Relaxed surfaces of Nb5Ge (Cmmm)

Miller indices refer to the conventional cell with roughly a = 4.5 Å, b = 13.7 Å, c = 3.5 Å. A slab's termination, or an adsorbate's site, needn't be the most stable one. Unless it was free, the lattice is the bulk crystal's, which may come from another functional.

A (010) slab (2 Ge and 10 Nb atoms), relaxed in RPBE with the first 6 atoms held:
12
Lattice="3.4924 0 0 0 4.4756 0 0 0 26.3207" pbc="T T F"
Nb 0 0 6.172
Ge 1.746 2.238 6.275
Nb 1.746 0 8.298
Nb 0 2.238 8.488
Nb 0 0 10.717
Nb 1.746 2.238 10.806
Ge 1.746 0 13.002
Nb 0 2.238 13.009
Nb 1.746 2.238 15.246
Nb 0 0 15.305
Nb 0 2.238 17.509
Nb 1.746 0 17.581

A (010) slab with H added as an adsorbate (8 Ge, 1 H and 40 Nb atoms), relaxed in RPBE with the first 24 atoms held:
49
Lattice="6.9847 4.4756 0 -6.9847 4.4756 0 0 0 26.3207" pbc="T T F"
Nb 0 0 6.172
Nb -3.492 4.476 6.172
Nb 0 4.476 6.172
Nb 3.492 4.476 6.172
Ge -1.746 2.238 6.275
Ge 1.746 2.238 6.275
Ge -1.746 6.713 6.275
Ge 1.746 6.713 6.275
Nb -5.239 4.476 8.298
Nb -1.746 4.476 8.298
Nb 1.746 4.476 8.298
Nb 5.239 4.476 8.298
Nb -3.492 2.238 8.488
Nb 0 2.238 8.488
Nb 3.492 2.238 8.488
Nb 0 6.713 8.488
Nb 0 0 10.717
Nb -3.492 4.476 10.717
Nb 0 4.476 10.717
Nb 3.492 4.476 10.717
Nb -1.746 2.238 10.806
Nb 1.746 2.238 10.806
Nb -1.746 6.713 10.806
Nb 1.746 6.713 10.806
Nb -3.492 2.239 13.002
Nb 0 2.234 13.002
Nb 3.492 2.239 13.002
Ge -5.239 4.479 13.003
Ge -1.744 4.474 12.992
Ge 1.744 4.474 12.992
Ge 5.239 4.479 13.003
Nb 0 6.719 13
Nb -1.744 2.237 15.233
Nb 1.744 2.237 15.233
Nb -1.748 6.72 15.24
Nb 1.748 6.72 15.24
Nb -3.491 4.48 15.284
Nb 0 4.481 15.278
Nb 3.491 4.48 15.284
Nb 0 8.949 15.308
Nb -3.49 2.236 17.492
Nb 0 2.25 17.503
Nb 3.49 2.236 17.492
Nb 0 6.671 17.484
Nb -5.246 4.48 17.618
Nb -1.758 4.476 17.572
Nb 1.758 4.476 17.572
Nb 5.246 4.48 17.618
H 0 0.529 18.645

A (010) slab with H added as an adsorbate (8 Ge, 1 H and 40 Nb atoms), relaxed in RPBE with the first 24 atoms held:
49
Lattice="6.9847 4.4756 0 -6.9847 4.4756 0 0 0 26.3207" pbc="T T F"
Nb 0 0 6.172
Nb -3.492 4.476 6.172
Nb 0 4.476 6.172
Nb 3.492 4.476 6.172
Ge -1.746 2.238 6.275
Ge 1.746 2.238 6.275
Ge -1.746 6.713 6.275
Ge 1.746 6.713 6.275
Nb -5.239 4.476 8.298
Nb -1.746 4.476 8.298
Nb 1.746 4.476 8.298
Nb 5.239 4.476 8.298
Nb -3.492 2.238 8.488
Nb 0 2.238 8.488
Nb 3.492 2.238 8.488
Nb 0 6.713 8.488
Nb 0 0 10.717
Nb -3.492 4.476 10.717
Nb 0 4.476 10.717
Nb 3.492 4.476 10.717
Nb -1.746 2.238 10.806
Nb 1.746 2.238 10.806
Nb -1.746 6.713 10.806
Nb 1.746 6.713 10.806
Nb -3.493 2.246 13.008
Nb -0.001 2.238 13.009
Ge -5.242 4.476 13.003
Ge -1.744 4.476 13.003
Ge 1.753 4.476 12.993
Ge 5.23 4.476 12.993
Nb -3.493 6.706 13.008
Nb -0.001 6.713 13.009
Nb -1.751 2.245 15.249
Nb 1.747 2.23 15.248
Nb -1.751 6.706 15.249
Nb 1.747 6.721 15.248
Nb -3.494 4.476 15.306
Nb 0.015 4.476 15.285
Nb 3.49 4.476 15.299
Nb 6.965 4.476 15.284
Nb -3.497 2.243 17.52
Nb -0.005 2.237 17.501
Nb -3.497 6.708 17.52
Nb -0.005 6.714 17.501
Nb -5.267 4.476 17.613
Nb -1.73 4.476 17.613
Nb 1.747 4.476 17.582
Nb 5.228 4.476 17.582
H -3.499 4.476 18.627

A (010) slab with Cl added as an adsorbate (1 Cl, 8 Ge and 40 Nb atoms), relaxed in RPBE with the first 24 atoms held:
49
Lattice="6.9847 4.4756 0 -6.9847 4.4756 0 0 0 26.3207" pbc="T T F"
Nb 0 0 6.172
Nb -3.492 4.476 6.172
Nb 0 4.476 6.172
Nb 3.492 4.476 6.172
Ge -1.746 2.238 6.275
Ge 1.746 2.238 6.275
Ge -1.746 6.713 6.275
Ge 1.746 6.713 6.275
Nb -5.239 4.476 8.298
Nb -1.746 4.476 8.298
Nb 1.746 4.476 8.298
Nb 5.239 4.476 8.298
Nb -3.492 2.238 8.488
Nb 0 2.238 8.488
Nb 3.492 2.238 8.488
Nb 0 6.713 8.488
Nb 0 0 10.717
Nb -3.492 4.476 10.717
Nb 0 4.476 10.717
Nb 3.492 4.476 10.717
Nb -1.746 2.238 10.806
Nb 1.746 2.238 10.806
Nb -1.746 6.713 10.806
Nb 1.746 6.713 10.806
Nb -3.492 2.238 13.006
Nb 0 2.228 13.01
Nb 3.492 2.238 13.006
Ge -5.242 4.476 13.013
Ge -1.733 4.476 12.983
Ge 1.733 4.476 12.983
Ge 5.242 4.476 13.013
Nb 0 6.723 13.01
Nb 0 0 15.344
Nb -1.74 2.233 15.252
Nb 1.74 2.233 15.252
Nb -3.463 4.476 15.263
Nb 0 4.476 15.293
Nb 3.463 4.476 15.263
Nb -1.74 6.718 15.252
Nb 1.74 6.718 15.252
Nb -3.492 2.238 17.486
Nb 3.492 2.238 17.486
Nb 0 2.279 17.544
Nb 0 6.672 17.544
Nb -5.152 4.476 17.606
Nb -1.732 4.476 17.587
Nb 1.732 4.476 17.587
Nb 5.152 4.476 17.606
Cl 0 0 19.443

A (010) slab with Cl added as an adsorbate (1 Cl, 8 Ge and 40 Nb atoms), relaxed in RPBE with the first 24 atoms held:
49
Lattice="6.9847 4.4756 0 -6.9847 4.4756 0 0 0 26.3207" pbc="T T F"
Nb -5.239 4.476 6.229
Nb -1.746 4.476 6.229
Nb 1.746 4.476 6.229
Nb 5.239 4.476 6.229
Nb -3.492 2.238 6.303
Nb 0 2.238 6.303
Nb 3.492 2.238 6.303
Nb 0 6.713 6.303
Nb 0 0 8.504
Nb -3.492 4.476 8.504
Nb 0 4.476 8.504
Nb 3.492 4.476 8.504
Nb -1.746 2.238 8.567
Nb 1.746 2.238 8.567
Nb -1.746 6.713 8.567
Nb 1.746 6.713 8.567
Nb -3.492 2.238 10.806
Nb 0 2.238 10.806
Nb 3.492 2.238 10.806
Ge -5.239 4.476 10.806
Ge -1.746 4.476 10.806
Ge 1.746 4.476 10.806
Ge 5.239 4.476 10.806
Nb 0 6.713 10.806
Nb -1.746 2.234 13.003
Nb 1.746 2.234 13.003
Nb -1.746 6.717 13.003
Nb 1.746 6.717 13.003
Nb 0 0 13.11
Nb -3.489 4.476 13.1
Nb 0 4.476 13.098
Nb 3.489 4.476 13.1
Nb -3.492 2.238 15.321
Nb 0 2.22 15.312
Nb 3.492 2.238 15.321
Nb 0 6.731 15.312
Nb -5.233 4.476 15.526
Nb -1.74 4.476 15.507
Nb 1.74 4.476 15.507
Nb 5.233 4.476 15.526
Ge -1.734 2.228 17.502
Ge 1.734 2.228 17.502
Ge -1.734 6.723 17.502
Ge 1.734 6.723 17.502
Nb -3.47 4.476 17.634
Nb 0 4.476 17.635
Nb 3.47 4.476 17.634
Nb 0 0 17.897
Cl 0 0 20.263
